Relaxed structures from a DFT study of CH3Cl adsorbed on Si-terminated TiSi(210) (axes b < c < a)

They can include metastable forms and reference structures, such as a clean host or a free molecule. Learned potentials proposed many of the starting structures, and made any amorphous part.

A slab (CClH3Si32Ti32), relaxed in rev-vdW-DF2 with the first 36 atoms held:
69
Lattice="10.9641 0 0 -4.5495 8.8918 0 0 0 25" pbc="T T F"
Si -0.157 1.901 6
Si 4.657 3.206 6
Si -2.432 6.347 6
Si 2.382 7.652 6
Ti 2.087 3.151 6.142
Ti 6.984 4.295 6.142
Ti -0.188 7.597 6.142
Ti 4.709 8.741 6.142
Ti 1.447 0.019 6.636
Ti 6.344 1.162 6.636
Ti -0.828 4.465 6.636
Ti 4.069 5.608 6.636
Si 3.774 1.107 6.778
Si 8.588 2.413 6.778
Si 1.499 5.553 6.778
Si 6.313 6.859 6.778
Si 8.401 0.67 8.426
Si 2.251 1.975 8.426
Si 6.126 5.116 8.426
Si -0.024 6.421 8.426
Ti -0.319 1.92 8.568
Ti 4.578 3.064 8.568
Ti -2.594 6.366 8.568
Ti 2.303 7.51 8.568
Ti 7.73 3.234 9.062
Ti 1.663 4.377 9.062
Ti 5.455 7.68 9.062
Ti -0.612 8.823 9.062
Si 6.182 1.181 9.204
Si -0.907 4.322 9.204
Si 3.907 5.627 9.204
Si -3.182 8.768 9.204
Si -0.155 0.744 10.852
Si 3.72 3.885 10.852
Si -2.43 5.19 10.852
Si 1.445 8.331 10.852
Ti 8.23 0.695 11.036
Ti 2.173 1.823 11.046
Ti 5.956 5.141 11.037
Ti -0.1 6.265 11.03
Ti 5.317 1.996 11.513
Ti -0.744 3.145 11.508
Ti 3.043 6.446 11.507
Ti -3.022 7.585 11.507
Si 7.619 3.136 11.625
Si 5.348 7.582 11.623
Si -0.753 8.788 11.624
Si 1.517 4.352 11.658
Ti -2.491 5.065 13.347
Ti 1.321 8.357 13.345
Ti -0.202 0.617 13.351
Ti 3.598 3.899 13.355
Si 1.312 2.714 13.529
Si 6.179 3.91 13.53
Si -0.963 7.157 13.489
Si 3.912 8.359 13.519
Ti 2.942 0.818 13.768
Ti 7.862 1.894 13.762
Ti 5.603 6.346 13.762
Ti 0.664 5.266 13.889
Si 5.239 1.824 14.195
Si -0.944 3.146 14.168
Si 2.992 6.272 14.164
Si -3.197 7.616 14.188
Cl 0.246 5.361 16.418
H 0.472 7.718 16.655
H 2.02 6.85 16.993
C 0.94 6.869 17.165
H 0.687 6.836 18.23

A slab (CClH3Si32Ti32), relaxed in rev-vdW-DF2 with the first 36 atoms held:
69
Lattice="10.9641 0 0 -4.5495 8.8918 0 0 0 25" pbc="T T F"
Si -0.157 1.901 6
Si 4.657 3.206 6
Si -2.432 6.347 6
Si 2.382 7.652 6
Ti 2.087 3.151 6.142
Ti 6.984 4.295 6.142
Ti -0.188 7.597 6.142
Ti 4.709 8.741 6.142
Ti 1.447 0.019 6.636
Ti 6.344 1.162 6.636
Ti -0.828 4.465 6.636
Ti 4.069 5.608 6.636
Si 3.774 1.107 6.778
Si 8.588 2.413 6.778
Si 1.499 5.553 6.778
Si 6.313 6.859 6.778
Si 8.401 0.67 8.426
Si 2.251 1.975 8.426
Si 6.126 5.116 8.426
Si -0.024 6.421 8.426
Ti -0.319 1.92 8.568
Ti 4.578 3.064 8.568
Ti -2.594 6.366 8.568
Ti 2.303 7.51 8.568
Ti 7.73 3.234 9.062
Ti 1.663 4.377 9.062
Ti 5.455 7.68 9.062
Ti -0.612 8.823 9.062
Si 6.182 1.181 9.204
Si -0.907 4.322 9.204
Si 3.907 5.627 9.204
Si -3.182 8.768 9.204
Si -0.155 0.744 10.852
Si 3.72 3.885 10.852
Si -2.43 5.19 10.852
Si 1.445 8.331 10.852
Ti 8.228 0.699 11.031
Ti 2.173 1.822 11.037
Ti 5.957 5.141 11.045
Ti -0.101 6.269 11.039
Ti 5.323 1.999 11.506
Ti -0.748 3.14 11.506
Ti 3.042 6.448 11.513
Ti -3.026 7.587 11.511
Si 1.52 4.346 11.623
Si 5.345 7.586 11.625
Si -0.756 8.79 11.622
Si 7.625 3.131 11.659
Ti -0.207 0.634 13.347
Ti 1.308 8.362 13.345
Ti 3.589 3.925 13.352
Ti -2.492 5.089 13.354
Si 1.312 2.731 13.524
Si 6.177 3.922 13.529
Si -0.969 7.173 13.53
Si 3.897 8.372 13.492
Ti 2.93 0.825 13.759
Ti 0.67 5.281 13.763
Ti 5.593 6.356 13.768
Ti 7.873 1.908 13.889
Si 5.207 1.841 14.158
Si -0.92 3.215 14.167
Si 2.965 6.292 14.192
Si -3.212 7.633 14.193
Cl 8.101 1.671 16.455
H 2.405 8.49 16.696
H 5.877 1.013 17.018
C 6.861 0.568 17.198
H 7.1 0.505 18.263

A slab (CClH3Si32Ti32), relaxed in rev-vdW-DF2 with the first 36 atoms held:
69
Lattice="10.9641 0 0 -4.5495 8.8918 0 0 0 25" pbc="T T F"
Si -0.157 1.901 6
Si 4.657 3.206 6
Si -2.432 6.347 6
Si 2.382 7.652 6
Ti 2.087 3.151 6.142
Ti 6.984 4.295 6.142
Ti -0.188 7.597 6.142
Ti 4.709 8.741 6.142
Ti 1.447 0.019 6.636
Ti 6.344 1.162 6.636
Ti -0.828 4.465 6.636
Ti 4.069 5.608 6.636
Si 3.774 1.107 6.778
Si 8.588 2.413 6.778
Si 1.499 5.553 6.778
Si 6.313 6.859 6.778
Si 8.401 0.67 8.426
Si 2.251 1.975 8.426
Si 6.126 5.116 8.426
Si -0.024 6.421 8.426
Ti -0.319 1.92 8.568
Ti 4.578 3.064 8.568
Ti -2.594 6.366 8.568
Ti 2.303 7.51 8.568
Ti 7.73 3.234 9.062
Ti 1.663 4.377 9.062
Ti 5.455 7.68 9.062
Ti -0.612 8.823 9.062
Si 6.182 1.181 9.204
Si -0.907 4.322 9.204
Si 3.907 5.627 9.204
Si -3.182 8.768 9.204
Si -0.155 0.744 10.852
Si 3.72 3.885 10.852
Si -2.43 5.19 10.852
Si 1.445 8.331 10.852
Ti 8.231 0.696 11.046
Ti 2.173 1.823 11.037
Ti 5.953 5.145 11.038
Ti -0.102 6.268 11.036
Ti 5.317 2.002 11.509
Ti -0.752 3.141 11.511
Ti 3.045 6.446 11.505
Ti -3.022 7.588 11.505
Si 7.617 3.141 11.629
Si 1.518 4.344 11.622
Si -0.754 8.793 11.621
Si 5.348 7.577 11.657
Ti 3.582 3.914 13.348
Ti 1.315 8.371 13.35
Ti -0.217 0.639 13.352
Ti -2.486 5.081 13.351
Si 1.304 2.726 13.528
Si 6.173 3.928 13.514
Si -0.964 7.177 13.519
Si 3.902 8.366 13.532
Ti 2.942 0.833 13.761
Ti 7.866 1.909 13.77
Ti 0.652 5.271 13.759
Ti 5.596 6.349 13.876
Si 5.238 1.845 14.19
Si -0.94 3.184 14.194
Si 2.927 6.287 14.156
Si -3.195 7.656 14.16
Cl 5.665 5.973 16.471
H 3.96 7.58 16.876
H 5.61 8.319 16.854
C 4.998 7.484 17.214
H 5.068 7.362 18.299

A slab (CClH3Si32Ti32), relaxed in rev-vdW-DF2 with the first 36 atoms held:
69
Lattice="10.9641 0 0 -4.5495 8.8918 0 0 0 25" pbc="T T F"
Si -0.157 1.901 6
Si 4.657 3.206 6
Si -2.432 6.347 6
Si 2.382 7.652 6
Ti 2.087 3.151 6.142
Ti 6.984 4.295 6.142
Ti -0.188 7.597 6.142
Ti 4.709 8.741 6.142
Ti 1.447 0.019 6.636
Ti 6.344 1.162 6.636
Ti -0.828 4.465 6.636
Ti 4.069 5.608 6.636
Si 3.774 1.107 6.778
Si 8.588 2.413 6.778
Si 1.499 5.553 6.778
Si 6.313 6.859 6.778
Si 8.401 0.67 8.426
Si 2.251 1.975 8.426
Si 6.126 5.116 8.426
Si -0.024 6.421 8.426
Ti -0.319 1.92 8.568
Ti 4.578 3.064 8.568
Ti -2.594 6.366 8.568
Ti 2.303 7.51 8.568
Ti 7.73 3.234 9.062
Ti 1.663 4.377 9.062
Ti 5.455 7.68 9.062
Ti -0.612 8.823 9.062
Si 6.182 1.181 9.204
Si -0.907 4.322 9.204
Si 3.907 5.627 9.204
Si -3.182 8.768 9.204
Si -0.155 0.744 10.852
Si 3.72 3.885 10.852
Si -2.43 5.19 10.852
Si 1.445 8.331 10.852
Ti 8.23 0.695 11.034
Ti 2.173 1.822 11.047
Ti 5.956 5.141 11.036
Ti -0.101 6.264 11.038
Ti 5.316 1.996 11.513
Ti -0.746 3.142 11.503
Ti 3.046 6.446 11.506
Ti -3.022 7.585 11.508
Si 7.619 3.136 11.624
Si 5.349 7.582 11.622
Si -0.753 8.786 11.627
Si 1.516 4.351 11.656
Ti -0.203 0.619 13.349
Ti -2.491 5.066 13.347
Ti 3.596 3.902 13.353
Ti 1.323 8.354 13.351
Si 1.31 2.718 13.533
Si 6.179 3.91 13.527
Si -0.96 7.157 13.514
Si 3.913 8.359 13.518
Ti 2.943 0.819 13.77
Ti 7.861 1.892 13.759
Ti 5.604 6.346 13.76
Ti 0.667 5.271 13.877
Si 5.238 1.827 14.195
Si -0.949 3.147 14.155
Si 2.996 6.273 14.162
Si -3.199 7.619 14.189
Cl 0.392 5.561 16.468
H 0.681 3.237 16.878
H 2.25 4.135 16.872
C 1.212 4.132 17.221
H 1.142 4.262 18.305
